Relaxed crystal structures

CuAl2O4 (I41/amd), relaxed in HSE06:
{"group": "I4_1/amd", "origin": 2, "cell": {"a": 5.846, "c": 7.641}, "sites": [["Cu", "4a", 0, 0.75, 0.125], ["Al", "8d", 0, 0, 0.5], ["O", "16h", 0, 0.4626, 0.2535]]}

CuAl2O4 (I41/amd), relaxed in r2SCANh:
{"group": "I4_1/amd", "origin": 2, "cell": {"a": 5.839, "c": 7.596}, "sites": [["Cu", "4a", 0, 0.75, 0.125], ["Al", "8d", 0, 0, 0.5], ["O", "16h", 0, 0.4622, 0.2528]]}

Ag2Cu2O3 (I41/amd), relaxed in HSE06:
{"group": "I4_1/amd", "origin": 2, "cell": {"a": 5.937, "c": 10.655}, "sites": [["Ag", "8c", 0, 0, 0], ["Cu", "8d", 0, 0, 0.5], ["O", "8e", 0, 0.25, 0.1355], ["O", "4b", 0, 0.25, 0.375]]}

CuCo2O4 (I41/amd), relaxed in HSE06:
{"group": "I4_1/amd", "origin": 2, "cell": {"a": 5.841, "c": 7.511}, "sites": [["Cu", "4a", 0, 0.75, 0.125], ["Co", "8d", 0, 0, 0.5], ["O", "16h", 0, 0.4593, 0.2495]]}

ZnCo2O4 (Fd-3m), no spin, relaxed in HSE06:
{"group": "Fd-3m", "origin": 2, "cell": {"a": 8.052}, "sites": [["Zn", "8a", 0.125, 0.125, 0.125], ["Co", "16d", 0.5, 0.5, 0.5], ["O", "32e", 0.2646, 0.2646, 0.2646]]}

Cu4PdO5 (P42/m), relaxed in HSE06:
{"group": "P4_2/m", "cell": {"a": 6.566, "c": 5.181}, "sites": [["Pd", "2d", 0, 0.5, 0.5], ["Cu", "4j", 0.1072, 0.1915, 0], ["Cu", "4j", 0.299, 0.5954, 0], ["O", "2e", 0, 0, 0.25], ["O", "8k", 0.3942, 0.7936, 0.2529]]}

Cu2SnO4 (I41/amd), relaxed in HSE06:
{"group": "I4_1/amd", "origin": 2, "cell": {"a": 5.732, "c": 10.276}, "sites": [["Sn", "4a", 0, 0.75, 0.125], ["Cu", "8d", 0, 0, 0.5], ["O", "16h", 0, 0.4801, 0.2421]]}

Cu4PdO5 (Cccm), relaxed in HSE06:
{"group": "Cccm", "cell": {"a": 4.229, "b": 20.302, "c": 5.188}, "sites": [["Cu", "8l", 0.2376, 0.6477, 0], ["Cu", "8l", 0.2493, 0.4514, 0], ["Pd", "4e", 0.25, 0.25, 0], ["O", "4a", 0, 0, 0.25], ["O", "8h", 0, 0.1954, 0.25], ["O", "8h", 0, 0.4027, 0.25]]}

Cu4PdO5 (C2/c), relaxed in HSE06:
{"group": "C2/c", "cell": {"a": 15.982, "b": 4.166, "c": 6.697, "beta": 91.03}, "sites": [["Pd", "4a", 0, 0, 0], ["Cu", "8f", 0.101, 0.5164, 0.1995], ["Cu", "8f", 0.2013, 0.0005, 0.3991], ["O", "4e", 0, 0.2639, 0.25], ["O", "8f", 0.1039, 0.2613, 0.9538], ["O", "8f", 0.2011, 0.7645, 0.1496]]}
